Relaxed surfaces of SrCaO2 (R-3m)

Miller indices refer to the conventional cell with roughly a = 3.5 Å, c = 17.1 Å. A slab's termination, or an adsorbate's site, needn't be the most stable one. Unless it was free, the lattice is the bulk crystal's, which may come from another functional.

A (10-14) slab (6 Ca, 12 O and 6 Sr atoms), relaxed in r2SCAN+rVV10:
24
Lattice="3.5044 0 0 0 7.0273 0 0 0 27.9036" pbc="T T F"
Sr 1.752 1.763 7.687
O 0 3.613 7.783
Ca 1.752 5.316 7.855
O 0 6.979 7.854
Ca 0 0.034 10.224
O 1.752 1.701 10.227
Sr 0 3.512 10.232
O 1.752 5.361 10.188
O 0 0.086 12.665
Ca 1.752 1.766 12.716
Sr 1.752 5.282 12.705
O 0 3.45 12.771
O 1.752 1.83 15.132
Ca 0 3.514 15.187
O 1.752 5.193 15.239
Sr 0 7.025 15.198
Sr 1.752 1.768 17.672
O 0 3.579 17.677
Ca 1.752 5.246 17.679
O 0 6.946 17.715
O 1.752 5.328 20.05
Ca 0 6.991 20.049
O 1.752 1.666 20.12
Sr 0 3.517 20.216
